Relaxed structures: In0.25Ga0.75Sb/In0.0625Al0.4375Ga0.5Sb on In0.125Al0.875Sb(001)

Each layer is strained to the substrate's lattice, and an alloy is one quasirandom cell.

Bulk In0.0625Al0.4375Ga0.5Sb, strained in its (001) plane (7 Al, 8 Ga, 1 In and 16 Sb atoms), relaxed in r2SCAN+rVV10:
32
Lattice="8.7823 0 0 0 8.7823 0 0 0 12.2279" pbc="T T T"
Al 4.396 4.394 0.763
Al 8.776 4.397 0.757
Ga 4.399 8.775 0.757
In 8.78 8.779 0.758
Sb 2.194 4.391 2.291
Sb 6.586 4.403 2.305
Sb 2.29 0.001 2.353
Sb 6.499 8.773 2.365
Al 2.212 2.206 3.847
Al 2.21 6.576 3.842
Al 6.57 2.207 3.851
Ga 6.567 6.578 3.851
Sb 8.771 6.597 5.349
Sb 0 2.184 5.36
Sb 4.391 2.206 5.39
Sb 4.398 6.575 5.38
Ga 4.396 4.396 6.887
Al 8.779 4.395 6.881
Ga 4.395 8.777 6.887
Ga 8.778 8.776 6.884
Sb 6.586 0 8.406
Sb 2.217 4.4 8.387
Sb 6.566 4.391 8.396
Sb 2.196 8.771 8.396
Al 2.216 2.202 9.911
Ga 6.565 2.203 9.909
Ga 2.216 6.579 9.905
Ga 6.567 6.579 9.907
Sb 8.771 2.278 11.381
Sb 0 6.509 11.371
Sb 4.403 2.184 11.466
Sb 4.392 6.595 11.454

A superlattice of the two layers (12 Al, 27 Ga, 9 In and 48 Sb atoms), relaxed in r2SCAN:
96
Lattice="8.7823 0 0 0 8.7823 0 0 0 36.9983" pbc="T T T"
Ga 4.447 0.002 0.769
In 8.739 0.004 0.76
Ga 4.433 4.389 0.816
Ga 8.732 4.39 0.752
Sb 2.175 4.394 2.196
Sb 2.29 8.781 2.263
Sb 6.506 0.011 2.439
Sb 6.596 4.381 2.373
In 2.2 2.216 3.924
Ga 6.57 2.211 3.945
In 2.201 6.568 3.926
Ga 6.572 6.572 3.899
Sb 8.694 2.193 5.533
Sb 4.494 6.574 5.515
Sb 8.671 6.589 5.497
Sb 4.469 2.207 5.551
Ga 4.435 4.408 7.022
Ga 8.728 4.407 7.017
Ga 4.437 8.764 7.024
Ga 8.729 8.765 7.02
Sb 2.201 4.473 8.447
Sb 2.19 8.695 8.464
Sb 6.587 0 8.59
Sb 6.571 4.392 8.572
In 2.207 2.203 10.076
Ga 6.57 2.207 10.073
Ga 2.21 6.572 10.057
Ga 6.575 6.576 10.07
Sb 8.771 6.509 11.544
Sb 8.674 2.281 11.634
Sb 4.408 6.596 11.601
Sb 4.495 2.181 11.69
Ga 4.436 4.411 13.123
Ga 8.716 4.42 13.171
Ga 4.459 8.757 13.177
In 8.731 8.76 13.195
Sb 2.207 4.393 14.544
Sb 2.301 0.002 14.672
Sb 6.547 4.42 14.748
Sb 6.496 8.761 14.873
In 2.237 2.24 16.306
Ga 6.536 2.234 16.301
In 2.238 6.546 16.304
Ga 6.535 6.553 16.348
Sb 8.684 2.286 17.837
Sb 8.697 6.499 17.852
Sb 4.483 2.214 17.976
Sb 4.468 6.569 17.991
In 8.756 0.003 19.438
Ga 4.439 0.002 19.462
Al 4.427 4.389 19.516
Al 8.742 4.39 19.454
Sb 2.289 0.005 21.01
Sb 2.179 4.387 20.967
Sb 6.6 4.396 21.051
Sb 6.512 8.778 21.091
Al 2.209 2.203 22.52
Al 2.206 6.58 22.508
Al 6.578 2.203 22.574
Ga 6.574 6.581 22.563
Sb 0.002 6.599 24.036
Sb 0.015 2.182 24.051
Sb 4.38 2.205 24.072
Sb 4.388 6.576 24.058
Al 0.005 4.396 25.56
Ga 4.39 4.396 25.563
Ga 0.004 8.775 25.561
Ga 4.39 8.776 25.562
Sb 2.217 4.4 27.065
Sb 6.568 4.392 27.064
Sb 2.195 8.772 27.068
Sb 6.589 8.781 27.067
Al 2.212 2.198 28.574
Ga 6.57 2.198 28.57
Ga 2.214 6.584 28.568
Ga 6.572 6.584 28.57
Sb 8.775 2.272 30.047
Sb 0.005 6.514 30.036
Sb 4.399 2.172 30.112
Sb 4.389 6.606 30.1
Al 0.005 4.398 31.637
Al 4.39 4.394 31.597
Ga 4.393 8.774 31.647
In 0.009 8.778 31.66
Sb 2.222 4.392 33.15
Sb 6.565 4.402 33.125
Sb 6.496 8.771 33.244
Sb 2.296 8.781 33.27
Al 2.24 2.233 34.731
Al 6.551 2.233 34.683
Al 2.237 6.549 34.734
Ga 6.549 6.549 34.69
Sb 8.762 2.284 36.151
Sb 8.751 6.502 36.156
Sb 4.422 2.219 36.282
Sb 4.429 6.562 36.283
